Relaxed structures: InP/Hg0.5Cd0.5S0.8125Te0.1875 on InP(110)

Each layer is strained to the substrate's lattice, and an alloy is one quasirandom cell.

Bulk Hg0.5Cd0.5S0.8125Te0.1875, strained in its (110) plane (8 Cd, 8 Hg, 13 S and 3 Te atoms), relaxed in r2SCAN+rVV10:
32
Lattice="8.3226 0 0 0 11.77 0 0 0 8.6733" pbc="T T T"
S 2.079 10.276 1.048
Cd 4.019 0.17 1.062
Te 6.262 4.341 1.081
Hg 0.071 6.099 1.11
Hg 4.21 6.167 1.086
Te 6.146 10.152 1.126
Hg 8.316 0.063 1.249
S 2.151 4.542 1.152
Hg 2.136 3.073 3.213
Hg 2.123 8.933 3.168
S 4.091 1.394 3.303
S 0.098 1.459 3.348
S 0.08 7.346 3.338
S 4.105 7.32 3.341
Hg 6.233 2.785 3.392
Cd 6.242 8.641 3.452
Cd 0.054 11.557 5.249
S 2.122 4.376 5.427
S 6.208 4.452 5.365
Hg 0.053 5.831 5.43
Cd 4.117 5.891 5.426
S 2.141 10.179 5.406
S 6.209 10.258 5.396
Cd 4.121 11.75 5.434
Cd 6.06 2.932 7.36
Cd 6.268 8.733 7.415
Te 0.035 1.408 7.509
S 4.061 1.431 7.531
S 0.057 7.338 7.534
S 4.124 7.358 7.512
Cd 2.079 8.873 7.59
Hg 2.123 3.191 7.717

A superlattice of the two layers (16 Cd, 16 Hg, 32 In, 32 P, 26 S and 6 Te atoms), relaxed in r2SCAN:
128
Lattice="8.3226 0 0 0 11.77 0 0 0 33.9918" pbc="T T T"
In 4.157 0.011 1.023
P 6.226 4.504 1.008
In 8.301 5.941 1.032
P 2.096 10.307 0.99
P 6.225 10.317 1.02
P 2.108 4.564 1.07
In 4.195 5.987 1.084
In 0.002 11.709 1.142
P 0 1.565 3.1
P 4.164 1.559 3.056
In 2.086 3.03 3.102
In 6.24 3.041 3.081
P -0.001 7.458 3.085
P 4.164 7.468 3.135
In 2.085 8.927 3.106
In 6.24 8.929 3.127
In 0.005 0.112 5.193
In 4.161 0.103 5.161
P 2.08 4.499 5.189
P 6.247 4.497 5.178
In 0.002 5.976 5.164
In 4.164 5.961 5.186
P 2.079 10.403 5.185
P 6.248 10.41 5.197
P 0.004 7.453 7.248
P 0.005 1.576 7.272
P 4.162 1.568 7.254
In 2.085 3.045 7.277
In 6.243 3.037 7.262
P 4.162 7.454 7.254
In 2.083 8.929 7.26
In 6.244 8.924 7.261
In 0.004 0.098 9.34
In 4.164 0.099 9.34
P 6.244 4.519 9.336
In 0.003 5.988 9.335
In 4.165 5.989 9.335
P 2.083 10.395 9.349
P 6.246 10.4 9.338
P 2.085 4.517 9.359
P 4.172 1.57 11.427
P 8.321 1.579 11.41
In 2.089 3.032 11.433
In 6.243 3.057 11.417
P 4.172 7.463 11.412
P 8.32 7.454 11.423
In 2.084 8.916 11.425
In 6.247 8.94 11.419
In 0.014 0.095 13.477
In 4.151 0.122 13.528
P 2.093 4.516 13.514
P 6.238 4.525 13.506
In 0.016 5.973 13.502
In 4.153 5.991 13.485
P 2.088 10.409 13.498
P 6.24 10.418 13.499
P 0.047 1.614 15.504
In 6.215 2.941 15.497
P 4.127 7.471 15.547
In 6.248 8.847 15.493
P 4.132 1.522 15.643
In 2.127 3.057 15.596
P 0.044 7.466 15.556
In 2.083 8.962 15.581
Hg 0.027 0.309 17.561
Hg 0.074 6.132 17.617
Hg 4.113 6.092 17.575
S 2.041 10.268 17.743
Cd 4.023 0.136 17.762
S 2.081 4.374 17.759
Te 6.262 4.322 17.91
Te 6.258 10.229 17.902
Hg 2.111 8.775 19.818
S 0.103 1.304 19.937
Hg 2.105 2.962 19.884
S 4.102 7.176 19.936
S 4.077 1.292 20.041
S 0.078 7.194 19.985
Hg 6.252 2.601 20.143
Cd 6.24 8.483 20.099
Cd 0.042 11.413 21.844
S 2.131 4.279 22.077
S 6.203 4.346 22.051
Hg 0.054 5.722 22.103
Cd 4.12 5.812 22.069
S 2.135 10.048 22.055
S 6.2 10.108 22.05
Cd 4.118 11.613 22.142
Te 0.024 1.28 24.111
Cd 6.064 2.84 24.059
Cd 6.266 8.619 24.097
S 4.078 1.311 24.223
S 0.053 7.22 24.212
S 4.121 7.241 24.18
Hg 2.124 3.048 24.348
Cd 2.073 8.759 24.251
Cd 4.027 0.048 26.426
Hg 4.195 6.021 26.421
S 2.072 10.174 26.377
Te 6.264 4.216 26.468
S 2.134 4.409 26.461
Hg 0.062 5.987 26.463
Te 6.155 10.034 26.487
Hg 8.306 11.746 26.543
Hg 2.127 2.971 28.542
Hg 2.131 8.845 28.5
S 0.09 1.344 28.667
S 4.085 1.288 28.657
S 0.084 7.244 28.686
S 4.098 7.211 28.673
Hg 6.226 2.677 28.809
Cd 6.238 8.526 28.825
Cd 0.029 11.44 30.566
Hg 0.039 5.695 30.742
S 2.132 10.078 30.748
S 2.13 4.274 30.754
S 6.189 4.339 30.766
Cd 4.121 5.811 30.773
S 6.202 10.124 30.78
Cd 4.134 11.637 30.774
Te 8.306 1.397 32.764
S 4.143 1.364 32.865
S 4.17 7.283 32.891
S 8.312 7.266 32.866
Cd 6.066 3.053 32.954
Cd 2.066 8.785 32.953
Cd 6.254 8.824 32.975
Hg 2.163 3.114 33.094
